Relaxed structures from a DFT study of these cases:
- bis(cyclopentadienyl)cobalt adsorbed on a full inhibitor layer of (dimethylamino)trimethylsilane (bound by SiMe3(NMe2) → SiC5H14N* + ½ H2; 2.0 per nm²) on bare Co(0001)
- the reaction CoCp2 → C10H9Co* + H* (by C-H scission; CoCp2 = bis(cyclopentadienyl)cobalt) at a full inhibitor layer of (dimethylamino)trimethylsilane (bound by SiMe3(NMe2) → SiC5H14N* + ½ H2; 2.0 per nm²) on bare Co(0001)
- the reaction [C5H14NSi]* + CoCp2 → C5H5* + [C5H14NSi]Co(C5H5)* (CoCp2 = bis(cyclopentadienyl)cobalt) at a full inhibitor layer of (dimethylamino)trimethylsilane (bound by SiMe3(NMe2) → SiC5H14N* + ½ H2; 2.0 per nm²) on bare Co(0001)
- bis(cyclopentadienyl)cobalt adsorbed on a full inhibitor layer of (dimethylamino)trimethylsilane (bound by SiMe3(NMe2) → SiC5H14N* + ½ H2; 2.0 per nm²), less one molecule per cell, on bare Co(0001)
- the reaction CoCp2 → C10H9Co* + H* (by C-H scission; CoCp2 = bis(cyclopentadienyl)cobalt) at a full inhibitor layer of (dimethylamino)trimethylsilane (bound by SiMe3(NMe2) → SiC5H14N* + ½ H2; 2.0 per nm²), less one molecule per cell, on bare Co(0001)
- the reaction CoCp2 → Co(C5H5)* + C5H5* (CoCp2 = bis(cyclopentadienyl)cobalt) at a full inhibitor layer of (dimethylamino)trimethylsilane (bound by SiMe3(NMe2) → SiC5H14N* + ½ H2; 2.0 per nm²), less one molecule per cell, on bare Co(0001)
- the reaction [C5H14NSi]* + CoCp2 → C5H5* + [C5H14NSi]Co(C5H5)* (CoCp2 = bis(cyclopentadienyl)cobalt) at a full inhibitor layer of (dimethylamino)trimethylsilane (bound by SiMe3(NMe2) → SiC5H14N* + ½ H2; 2.0 per nm²), less one molecule per cell, on bare Co(0001)

They can include metastable forms and reference structures, such as a clean host or a free molecule. Learned potentials proposed many of the starting structures, and made any amorphous part.

A slab (C20Co113H38N2Si2, net moment 202.2 μB), relaxed in r2SCAN+rVV10 with the first 56 atoms held:
175
Lattice="13.0347 0 0 -6.5174 11.2884 0 0 0 27.5" pbc="T T F"
Co 3.724 0.537 6
Co 10.242 0.537 6
Co -0.466 1.344 6
Co 6.052 1.344 6
Co 1.862 2.15 6
Co 8.38 2.15 6
Co 4.19 2.957 6
Co 10.707 2.957 6
Co 0 3.763 6
Co 6.517 3.763 6
Co 2.328 4.569 6
Co 8.845 4.569 6
Co -1.862 5.375 6
Co 4.655 5.375 6
Co 0.465 6.182 6
Co 6.983 6.182 6
Co -3.724 6.988 6
Co 2.793 6.988 6
Co -1.397 7.794 6
Co 5.121 7.794 6
Co 0.931 8.601 6
Co 7.448 8.601 6
Co -3.259 9.407 6
Co 3.259 9.407 6
Co -0.931 10.213 6
Co 5.586 10.213 6
Co -5.121 11.02 6
Co 1.397 11.02 6
Co 5.121 0.269 8.001
Co 11.638 0.269 8.001
Co 0.931 1.075 8.001
Co 7.448 1.075 8.001
Co 3.259 1.881 8.001
Co 9.776 1.881 8.001
Co -0.931 2.688 8.001
Co 5.586 2.688 8.001
Co 1.397 3.494 8.001
Co 7.914 3.494 8.001
Co 3.724 4.3 8.001
Co 10.242 4.3 8.001
Co -0.465 5.107 8.001
Co 6.052 5.107 8.001
Co 1.862 5.913 8.001
Co 8.38 5.913 8.001
Co -2.328 6.719 8.001
Co 4.19 6.719 8.001
Co 0 7.526 8.001
Co 6.517 7.526 8.001
Co -4.19 8.332 8.001
Co 2.328 8.332 8.001
Co -1.862 9.138 8.001
Co 4.655 9.138 8.001
Co 0.466 9.945 8.001
Co 6.983 9.945 8.001
Co -3.724 10.751 8.001
Co 2.793 10.751 8.001
Co 10.258 0.548 10.031
Co 8.383 2.177 10.041
Co 10.742 2.962 10.043
Co 2.322 4.56 10.041
Co 4.655 5.409 10.048
Co 0.451 6.19 10.049
Co 6.984 6.186 10.033
Co -1.387 7.824 10.035
Co 0.948 8.622 10.046
Co -5.123 11.036 10.041
Co 1.404 11.037 10.026
Co 3.747 0.539 10.065
Co -0.45 1.352 10.063
Co 6.047 1.357 10.112
Co 1.847 2.159 10.088
Co 4.214 2.967 10.065
Co 0.004 3.76 10.112
Co 6.514 3.761 10.083
Co 8.858 4.583 10.064
Co -1.863 5.39 10.069
Co -3.712 6.984 10.077
Co 2.794 6.998 10.057
Co 5.125 7.817 10.097
Co 7.474 8.594 10.051
Co -3.258 9.406 10.052
Co 3.289 9.402 10.104
Co -0.93 10.245 10.071
Co 5.575 10.185 10.093
Co 3.238 1.887 11.932
Co 9.782 1.886 11.928
Co 3.735 4.341 11.935
Co 1.843 5.923 11.917
Co -3.708 10.725 11.943
Co 2.789 10.79 11.93
Co 11.656 0.253 11.963
Co 7.497 1.088 11.958
Co 7.937 3.522 11.996
Co 10.268 4.256 11.999
Co -0.467 5.137 12.036
Co 6.04 5.111 11.968
Co 8.328 5.923 12.016
Co 4.179 6.75 12.021
Co -2.272 6.776 12.004
Co 6.539 7.523 11.963
Co 0.007 7.56 11.959
Co -4.164 8.318 12.022
Co 2.305 8.345 12.018
Co -1.842 9.177 11.976
Co 7 9.905 11.955
Co 0.451 9.969 11.952
Co 0.959 1.023 12.052
Co -0.922 2.674 12.067
Co 5.587 2.691 12.108
Co 1.443 3.556 12.09
Co 5.123 0.33 12.159
Co 4.667 9.132 12.31
C 3.473 8.09 13.746
Co -3.237 5.669 13.756
C -0.155 1.449 13.971
C 1.291 1.436 14.035
C 5.142 1.491 13.966
H 5.271 2.619 13.968
H 2.382 8.185 13.982
H 2.667 10.518 14.032
H 7.887 1.096 14.068
C -0.613 2.815 14.076
C 1.729 2.829 14.08
C 0.564 3.662 14.09
H 3.775 7.093 14.101
H 4.1 1.324 14.249
H 12.271 0.596 14.251
H 0.562 4.693 14.422
N 4.241 9.151 14.412
H 1.85 0.619 14.469
H -1.567 3.105 14.488
H 2.692 3.143 14.464
H 6.121 6.523 14.672
H 7.359 9.67 14.804
C 3.411 10.293 14.812
H 0.087 9.121 14.924
H -3.012 10.256 14.856
N 5.982 0.945 14.982
C 7.335 1.417 14.984
H 7.385 2.514 14.997
H 4.017 11.186 14.97
H 8.305 7.56 15.302
H -2.059 7.764 15.379
C 8.992 6.745 15.457
C -2.626 6.856 15.493
H 7.662 4.953 15.573
C 8.655 5.372 15.59
C 5.678 6.822 15.627
C 9.861 4.633 15.713
H -1.046 5.3 15.717
C -2.093 5.551 15.652
H 2.849 10.081 15.725
H 7.886 1.027 15.844
H 4.775 6.226 15.787
Si 5.315 8.636 15.761
C 6.827 9.711 15.761
H 9.93 3.565 15.853
C -2.802 10.584 15.882
C 0.037 9.465 15.963
H 6.578 10.754 15.97
H 3.059 0.133 16.13
Si -1.01 11.004 16.135
H 1.053 9.633 16.32
H 6.379 6.567 16.425
H 7.515 9.384 16.545
H -3.065 9.757 16.548
H -0.383 8.659 16.573
H 3.432 8.373 17.381
C 4.403 8.877 17.381
H 4.244 9.925 17.638
C 5.757 0.391 17.863
H 6.794 0.682 18.046
H 5.13 1.268 18.038
H 4.998 8.431 18.182
H -1.022 10.925 18.609

A slab (C20Co113H38N2Si2, net moment 200 μB), relaxed in r2SCAN+rVV10 with the first 56 atoms held:
175
Lattice="13.0347 0 0 -6.5174 11.2884 0 0 0 27.5" pbc="T T F"
Co 3.724 0.537 6
Co 10.242 0.537 6
Co -0.466 1.344 6
Co 6.052 1.344 6
Co 1.862 2.15 6
Co 8.38 2.15 6
Co 4.19 2.957 6
Co 10.707 2.957 6
Co 0 3.763 6
Co 6.517 3.763 6
Co 2.328 4.569 6
Co 8.845 4.569 6
Co -1.862 5.375 6
Co 4.655 5.375 6
Co 0.465 6.182 6
Co 6.983 6.182 6
Co -3.724 6.988 6
Co 2.793 6.988 6
Co -1.397 7.794 6
Co 5.121 7.794 6
Co 0.931 8.601 6
Co 7.448 8.601 6
Co -3.259 9.407 6
Co 3.259 9.407 6
Co -0.931 10.213 6
Co 5.586 10.213 6
Co -5.121 11.02 6
Co 1.397 11.02 6
Co 5.121 0.269 8.001
Co 11.638 0.269 8.001
Co 0.931 1.075 8.001
Co 7.448 1.075 8.001
Co 3.259 1.881 8.001
Co 9.776 1.881 8.001
Co -0.931 2.688 8.001
Co 5.586 2.688 8.001
Co 1.397 3.494 8.001
Co 7.914 3.494 8.001
Co 3.724 4.3 8.001
Co 10.242 4.3 8.001
Co -0.465 5.107 8.001
Co 6.052 5.107 8.001
Co 1.862 5.913 8.001
Co 8.38 5.913 8.001
Co -2.328 6.719 8.001
Co 4.19 6.719 8.001
Co 0 7.526 8.001
Co 6.517 7.526 8.001
Co -4.19 8.332 8.001
Co 2.328 8.332 8.001
Co -1.862 9.138 8.001
Co 4.655 9.138 8.001
Co 0.466 9.945 8.001
Co 6.983 9.945 8.001
Co -3.724 10.751 8.001
Co 2.793 10.751 8.001
Co 10.247 0.549 10.045
Co -0.459 1.349 10.041
Co 1.873 2.151 10.04
Co 4.187 2.96 10.05
Co 6.526 3.767 10.042
Co 2.33 4.582 10.038
Co 6.997 6.188 10.043
Co -3.707 6.994 10.045
Co -1.377 7.803 10.048
Co 7.461 8.605 10.044
Co -5.105 11.024 10.049
Co 1.409 11.018 10.037
Co 3.746 0.541 10.112
Co 6.034 1.328 10.096
Co 8.379 2.156 10.051
Co 10.708 2.961 10.056
Co -0.008 3.782 10.066
Co 8.857 4.574 10.058
Co -1.84 5.378 10.079
Co 4.667 5.402 10.051
Co 0.455 6.17 10.102
Co 2.786 6.984 10.092
Co 5.122 7.815 10.1
Co 0.948 8.601 10.07
Co -3.25 9.426 10.064
Co 3.288 9.401 10.106
Co -0.933 10.25 10.094
Co 5.576 10.195 10.087
Co 0.893 1.079 11.947
Co 1.408 3.469 11.915
Co 3.74 4.322 11.931
Co 2.782 10.8 11.948
Co 11.643 0.277 11.957
Co 7.453 1.089 11.962
Co 3.243 1.901 12.019
Co 9.771 1.89 11.977
Co -0.939 2.68 11.991
Co 5.604 2.729 11.952
Co 7.926 3.501 11.98
Co 10.239 4.308 12.007
Co 6.066 5.124 11.962
Co 1.855 5.883 12.021
Co 8.401 5.905 11.969
Co -2.336 6.722 11.964
Co 4.2 6.737 12.036
Co 0.022 7.541 12.012
Co 6.575 7.524 11.958
Co 2.353 8.342 12.034
Co -4.167 8.351 11.958
Co -1.837 9.119 11.963
Co 0.473 9.952 11.97
Co 7.001 9.954 11.96
Co -3.725 10.761 12.039
Co -0.441 5.1 12.19
Co 5.139 0.278 12.279
Co 4.694 9.15 12.252
H -1.446 3.977 12.993
C 3.504 0.704 13.759
C 0.561 5.754 13.781
C 3.634 8.052 13.769
H 3.005 1.642 14.085
H 5.197 2.66 14.078
H 3.983 7.067 14.131
H 2.576 8.147 14.095
H 2.778 10.447 14.11
H -3.678 11.173 14.092
H 2.077 4.132 14.244
H 7.374 7.457 14.28
H -2.431 8.691 14.348
N 4.44 9.153 14.323
N 4.839 0.59 14.371
C 1.601 5.058 14.543
H -0.704 7.443 14.549
C 0.132 6.781 14.72
C 3.617 10.275 14.801
H -5.882 10.59 14.804
H 4.208 11.19 14.836
C 5.334 1.889 14.852
H -0.846 2.535 14.896
H 6.124 6.384 14.917
H 0.649 9.623 14.911
H 10.378 4.503 15.04
H 6.399 1.832 15.078
C 6.708 7.282 15.135
C -2.532 9.134 15.345
H -3.592 9.354 15.486
Si 5.678 8.762 15.56
Si -1.478 10.637 15.644
H 4.779 2.228 15.738
C -0.964 3.226 15.722
C 0.338 10.265 15.74
H 0.926 11.183 15.679
C -1.919 4.268 15.795
Co -0.007 5.056 15.8
C 1.888 5.736 15.769
H 3.181 10.066 15.785
C 6.723 10.29 15.767
C 0.971 6.814 15.878
H 7.349 7.058 15.996
H -2.255 8.37 16.081
H 6.149 11.135 16.154
H 2.63 5.445 16.499
H -5.494 10.097 16.467
H 0.886 7.497 16.71
H 0.59 9.77 16.681
C -0.119 3.321 16.874
C -1.669 5.008 16.995
H 3.936 7.672 16.952
H 0.735 2.695 17.083
C 4.753 8.373 17.147
H 3.452 0.504 17.179
C 4.454 0.075 17.274
H -2.214 5.881 17.321
H 4.33 9.258 17.625
H 5.118 0.848 17.665
C -0.581 4.399 17.682
H 5.427 7.9 17.866
H -2.122 10.568 18.022
H -0.136 4.741 18.603

A slab (C20Co113H38N2Si2, net moment 200.1 μB), relaxed in r2SCAN+rVV10 with the first 56 atoms held:
175
Lattice="13.0347 0 0 -6.5174 11.2884 0 0 0 27.5" pbc="T T F"
Co 3.724 0.537 6
Co 10.242 0.537 6
Co -0.466 1.344 6
Co 6.052 1.344 6
Co 1.862 2.15 6
Co 8.38 2.15 6
Co 4.19 2.957 6
Co 10.707 2.957 6
Co 0 3.763 6
Co 6.517 3.763 6
Co 2.328 4.569 6
Co 8.845 4.569 6
Co -1.862 5.375 6
Co 4.655 5.375 6
Co 0.465 6.182 6
Co 6.983 6.182 6
Co -3.724 6.988 6
Co 2.793 6.988 6
Co -1.397 7.794 6
Co 5.121 7.794 6
Co 0.931 8.601 6
Co 7.448 8.601 6
Co -3.259 9.407 6
Co 3.259 9.407 6
Co -0.931 10.213 6
Co 5.586 10.213 6
Co -5.121 11.02 6
Co 1.397 11.02 6
Co 5.121 0.269 8.001
Co 11.638 0.269 8.001
Co 0.931 1.075 8.001
Co 7.448 1.075 8.001
Co 3.259 1.881 8.001
Co 9.776 1.881 8.001
Co -0.931 2.688 8.001
Co 5.586 2.688 8.001
Co 1.397 3.494 8.001
Co 7.914 3.494 8.001
Co 3.724 4.3 8.001
Co 10.242 4.3 8.001
Co -0.465 5.107 8.001
Co 6.052 5.107 8.001
Co 1.862 5.913 8.001
Co 8.38 5.913 8.001
Co -2.328 6.719 8.001
Co 4.19 6.719 8.001
Co 0 7.526 8.001
Co 6.517 7.526 8.001
Co -4.19 8.332 8.001
Co 2.328 8.332 8.001
Co -1.862 9.138 8.001
Co 4.655 9.138 8.001
Co 0.466 9.945 8.001
Co 6.983 9.945 8.001
Co -3.724 10.751 8.001
Co 2.793 10.751 8.001
Co 10.247 0.55 10.05
Co -0.458 1.342 10.024
Co 6.994 6.186 10.044
Co -3.712 6.991 10.041
Co -1.387 7.807 10.029
Co 0.956 8.609 10.046
Co 7.459 8.603 10.042
Co -5.105 11.024 10.043
Co 1.408 11.026 10.043
Co 3.744 0.546 10.104
Co 6.039 1.322 10.107
Co 1.872 2.17 10.062
Co 8.376 2.156 10.054
Co 4.193 2.96 10.053
Co 10.705 2.957 10.052
Co 0.006 3.775 10.085
Co 6.531 3.764 10.054
Co 2.333 4.576 10.066
Co 8.85 4.567 10.06
Co -1.844 5.373 10.055
Co 4.662 5.398 10.054
Co 0.458 6.172 10.085
Co 2.786 6.978 10.093
Co 5.12 7.809 10.105
Co -3.253 9.427 10.064
Co 3.288 9.401 10.102
Co -0.936 10.244 10.094
Co 5.574 10.19 10.086
Co 0.901 1.079 11.927
Co -0.969 2.671 11.95
Co -0.004 7.551 11.938
Co 2.794 10.78 11.941
Co 11.642 0.277 11.951
Co 7.46 1.078 12.004
Co 3.251 1.9 12.017
Co 9.777 1.896 12.017
Co 5.6 2.725 11.956
Co 1.413 3.505 12.018
Co 7.925 3.501 12.034
Co 3.762 4.322 11.953
Co 10.257 4.318 11.971
Co 6.068 5.124 11.961
Co 1.833 5.882 12.022
Co 8.409 5.902 11.965
Co -2.315 6.701 11.956
Co 4.19 6.74 12.044
Co 6.575 7.516 11.958
Co -4.17 8.342 11.951
Co 2.341 8.328 12.036
Co -1.849 9.113 11.962
Co 7.001 9.947 11.955
Co 0.48 9.95 11.961
Co -3.726 10.764 12.034
Co -0.462 5.079 12.129
Co 5.14 0.264 12.261
Co 4.697 9.145 12.254
H 8.388 2.142 13.06
C 0.661 4.813 13.725
C 3.541 0.678 13.754
C 3.652 8.06 13.792
H 3.109 1.651 14.072
H 2.605 8.191 14.126
H 2.866 10.493 14.144
H -3.687 11.195 14.104
H 5.303 2.561 14.15
H 3.98 7.068 14.154
H 7.342 7.3 14.236
H 0.737 2.603 14.254
N 4.49 9.147 14.332
N 4.876 0.496 14.355
H -1.97 8.335 14.389
C 1.003 3.621 14.518
H 0.79 6.935 14.468
C 1.026 5.892 14.64
H -5.826 10.53 14.696
H 10.572 3.322 14.817
H -3.483 9.131 14.803
H 0.682 9.693 14.754
C 3.696 10.281 14.833
C 5.42 1.755 14.89
H -2.553 5.982 14.937
H 4.314 11.178 14.885
H 6.07 6.312 14.959
H 6.485 1.65 15.095
C 6.701 7.189 15.121
C -2.465 8.948 15.152
Si 5.752 8.726 15.537
C -2.108 3.924 15.644
Si -1.49 10.474 15.568
C 1.694 3.979 15.717
Co -0.194 4.685 15.742
C -2.155 5.337 15.709
C 0.311 10.047 15.723
C 6.872 10.209 15.689
H 4.888 2.072 15.797
C 1.698 5.396 15.799
H 3.254 10.063 15.813
H 7.365 6.97 15.965
H 0.923 10.899 16.027
H -2.536 8.348 16.067
H 6.375 11.058 16.166
H -5.282 9.957 16.287
H 2.081 3.292 16.457
H 0.456 9.248 16.457
H 2.091 5.989 16.612
C -1.426 3.452 16.81
C -1.496 5.743 16.913
H 3.358 0.283 17.05
H -1.198 2.42 17.031
H 4.065 7.682 17.035
H -1.328 6.76 17.233
C 4.876 8.404 17.168
C -2.163 11.141 17.19
H 4.992 0.618 17.636
C -1.078 4.574 17.612
H 4.456 9.304 17.62
H 5.581 7.973 17.883
H -2.259 10.328 17.915
H -0.528 4.55 18.541

A slab (C10Co112H28N2Si2, net moment 200.3 μB), relaxed in r2SCAN+rVV10 with the first 56 atoms held:
154
Lattice="13.0347 0 0 -6.5174 11.2884 0 0 0 25" pbc="T T F"
Co 3.724 0.537 6
Co 10.242 0.537 6
Co -0.466 1.344 6
Co 6.052 1.344 6
Co 1.862 2.15 6
Co 8.38 2.15 6
Co 4.19 2.957 6
Co 10.707 2.957 6
Co 0 3.763 6
Co 6.517 3.763 6
Co 2.328 4.569 6
Co 8.845 4.569 6
Co -1.862 5.375 6
Co 4.655 5.375 6
Co 0.465 6.182 6
Co 6.983 6.182 6
Co -3.724 6.988 6
Co 2.793 6.988 6
Co -1.397 7.794 6
Co 5.121 7.794 6
Co 0.931 8.601 6
Co 7.448 8.601 6
Co -3.259 9.407 6
Co 3.259 9.407 6
Co -0.931 10.213 6
Co 5.586 10.213 6
Co -5.121 11.02 6
Co 1.397 11.02 6
Co 5.121 0.269 8.001
Co 11.638 0.269 8.001
Co 0.931 1.075 8.001
Co 7.448 1.075 8.001
Co 3.259 1.881 8.001
Co 9.776 1.881 8.001
Co -0.931 2.688 8.001
Co 5.586 2.688 8.001
Co 1.397 3.494 8.001
Co 7.914 3.494 8.001
Co 3.724 4.3 8.001
Co 10.242 4.3 8.001
Co -0.465 5.107 8.001
Co 6.052 5.107 8.001
Co 1.862 5.913 8.001
Co 8.38 5.913 8.001
Co -2.328 6.719 8.001
Co 4.19 6.719 8.001
Co 0 7.526 8.001
Co 6.517 7.526 8.001
Co -4.19 8.332 8.001
Co 2.328 8.332 8.001
Co -1.862 9.138 8.001
Co 4.655 9.138 8.001
Co 0.466 9.945 8.001
Co 6.983 9.945 8.001
Co -3.724 10.751 8.001
Co 2.793 10.751 8.001
Co 10.25 0.55 10.047
Co -0.457 1.348 10.044
Co 6.523 3.765 10.042
Co 2.333 4.576 10.048
Co 6.993 6.186 10.042
Co -3.711 6.994 10.047
Co -1.384 7.808 10.044
Co 7.458 8.606 10.043
Co 1.412 11.022 10.039
Co 3.745 0.547 10.113
Co 6.035 1.329 10.096
Co 1.876 2.155 10.06
Co 8.381 2.156 10.053
Co 4.186 2.963 10.063
Co 10.715 2.965 10.059
Co 0.007 3.768 10.06
Co 8.856 4.572 10.056
Co -1.854 5.38 10.058
Co 4.658 5.399 10.058
Co 0.468 6.188 10.053
Co 2.798 6.996 10.082
Co 5.123 7.813 10.107
Co 0.953 8.611 10.062
Co -3.249 9.429 10.066
Co 3.29 9.403 10.114
Co -0.931 10.247 10.098
Co 5.576 10.195 10.091
Co -5.105 11.026 10.053
Co 11.646 0.281 11.961
Co 0.903 1.087 11.956
Co 7.459 1.084 11.961
Co 3.247 1.904 12.035
Co 9.786 1.899 11.976
Co -0.93 2.701 11.986
Co 5.606 2.726 11.958
Co 1.398 3.499 11.974
Co 7.928 3.498 11.979
Co 3.727 4.318 11.965
Co 10.249 4.302 11.991
Co -0.468 5.11 11.988
Co 6.055 5.117 11.955
Co 1.838 5.885 11.964
Co 8.399 5.905 11.966
Co -2.324 6.71 11.968
Co 4.191 6.735 12.042
Co 0.014 7.526 11.968
Co 6.575 7.514 11.962
Co -4.173 8.342 11.95
Co 2.336 8.328 12.047
Co -1.842 9.109 11.97
Co 0.479 9.947 11.971
Co 6.999 9.952 11.961
Co -3.724 10.761 12.035
Co 2.788 10.797 11.955
Co 5.144 0.264 12.26
Co 4.694 9.146 12.255
C 3.555 0.658 13.757
C 3.63 8.051 13.769
H 3.106 1.612 14.102
H 5.262 2.562 14.142
H 3.96 7.051 14.111
H 2.577 8.165 14.104
H 2.902 10.528 14.125
H -3.65 11.148 14.093
H 7.249 7.168 14.24
H -1.924 8.411 14.226
N 4.903 0.478 14.325
N 4.475 9.119 14.325
H -5.673 10.303 14.703
C 5.464 1.74 14.845
H 0.768 9.746 14.845
C 3.696 10.259 14.836
H 6.544 1.654 14.955
H 5.939 6.228 14.964
H -3.414 9.008 14.97
H 4.341 11.131 14.953
C 6.601 7.083 15.123
C -2.338 8.9 15.118
Si 5.722 8.661 15.542
Si -1.456 10.47 15.566
C 6.921 10.077 15.681
H 5.006 2.02 15.803
H 3.209 10.017 15.787
C 0.355 10.129 15.783
H -2.183 8.201 15.949
H 7.255 6.838 15.967
H 0.927 11.012 16.072
H 6.463 10.992 16.06
H -5.304 9.801 16.362
H 0.501 9.364 16.551
H 3.297 0.254 16.953
H 3.994 7.698 17.049
C -2.229 11.121 17.145
C 4.831 8.392 17.168
H 4.889 0.598 17.637
H 4.448 9.314 17.608
H 5.521 7.946 17.89
H -2.358 10.299 17.854
